Relaxed structures: P63/mmc MoSe2(0001) on Pnma GeSe(100)

7 cells of MoSe2(0001) on 4 of GeSe(100), with [41-50] along [021]; the film is strained by +4.4% and −0.2% in the plane and −0.8% along its normal. The learned potential PET-MAD placed the film on the substrate, for up to three pairs of terminations. DFT then relaxed up to 6 Å on each side of the interface, with the rest of the substrate held and the rest of the film rigid, and the same atoms of each slab alone.

The strained slab of P63/mmc MoSe2(0001) alone (28 Mo and 56 Se atoms), relaxed in r2SCAN+rVV10:
84
Lattice="7.5709 4.5711 0 -7.5709 4.5711 0 0 0 35.84" pbc="T T F"
Se -2.227 1.76 6.525
Se 1.018 2.413 6.525
Se 4.263 3.066 6.525
Se -4.39 4.372 6.525
Se -1.145 5.025 6.525
Se 2.099 5.678 6.525
Se -0.064 8.29 6.525
Mo -0.416 1.095 8.158
Mo 2.829 1.748 8.158
Mo -2.579 3.707 8.158
Mo 0.665 4.36 8.158
Mo 3.91 5.013 8.158
Mo -1.498 6.972 8.158
Mo 1.747 7.625 8.158
Se -2.227 1.76 9.791
Se 1.018 2.413 9.791
Se 4.263 3.066 9.791
Se -4.39 4.372 9.791
Se -1.145 5.025 9.791
Se 2.1 5.678 9.791
Se -0.063 8.29 9.791
Se -0.411 1.051 13.022
Se -2.574 3.663 13.022
Se 0.67 4.316 13.022
Se 3.915 4.969 13.022
Se -4.737 6.275 13.022
Se -1.493 6.928 13.022
Se 1.752 7.581 13.022
Mo -2.223 1.716 14.661
Mo 1.022 2.369 14.661
Mo 4.267 3.022 14.661
Mo -4.386 4.328 14.661
Mo -1.141 4.981 14.661
Mo 2.104 5.634 14.661
Mo -0.059 8.246 14.661
Se -0.413 1.05 16.3
Se -2.576 3.663 16.3
Se 0.668 4.316 16.3
Se 3.913 4.969 16.3
Se -4.739 6.275 16.3
Se -1.495 6.928 16.3
Se 1.75 7.581 16.3
Se -2.224 1.722 19.54
Se 1.021 2.375 19.54
Se 4.266 3.028 19.54
Se -4.387 4.334 19.54
Se -1.142 4.987 19.54
Se 2.103 5.64 19.54
Se -0.06 8.252 19.54
Mo -0.413 1.056 21.176
Mo 2.832 1.71 21.176
Mo -2.576 3.669 21.176
Mo 0.669 4.322 21.176
Mo 3.913 4.975 21.176
Mo -1.494 6.934 21.176
Mo 1.75 7.587 21.176
Se -2.223 1.722 22.814
Se 1.022 2.375 22.814
Se 4.266 3.028 22.814
Se -4.386 4.334 22.814
Se -1.141 4.987 22.814
Se 2.103 5.64 22.814
Se -0.06 8.252 22.814
Se -0.402 1.026 26.061
Se -2.565 3.638 26.061
Se 0.679 4.291 26.061
Se 3.924 4.944 26.061
Se -4.728 6.25 26.061
Se -1.484 6.903 26.061
Se 1.761 7.556 26.061
Mo -2.214 1.691 27.689
Mo 1.031 2.344 27.689
Mo 4.275 2.997 27.689
Mo -4.377 4.303 27.689
Mo -1.133 4.956 27.689
Mo 2.112 5.609 27.689
Mo -0.051 8.221 27.689
Se -0.402 1.024 29.322
Se -2.565 3.636 29.322
Se 0.679 4.289 29.322
Se 3.924 4.942 29.322
Se -4.728 6.248 29.322
Se -1.484 6.901 29.322
Se 1.761 7.554 29.322
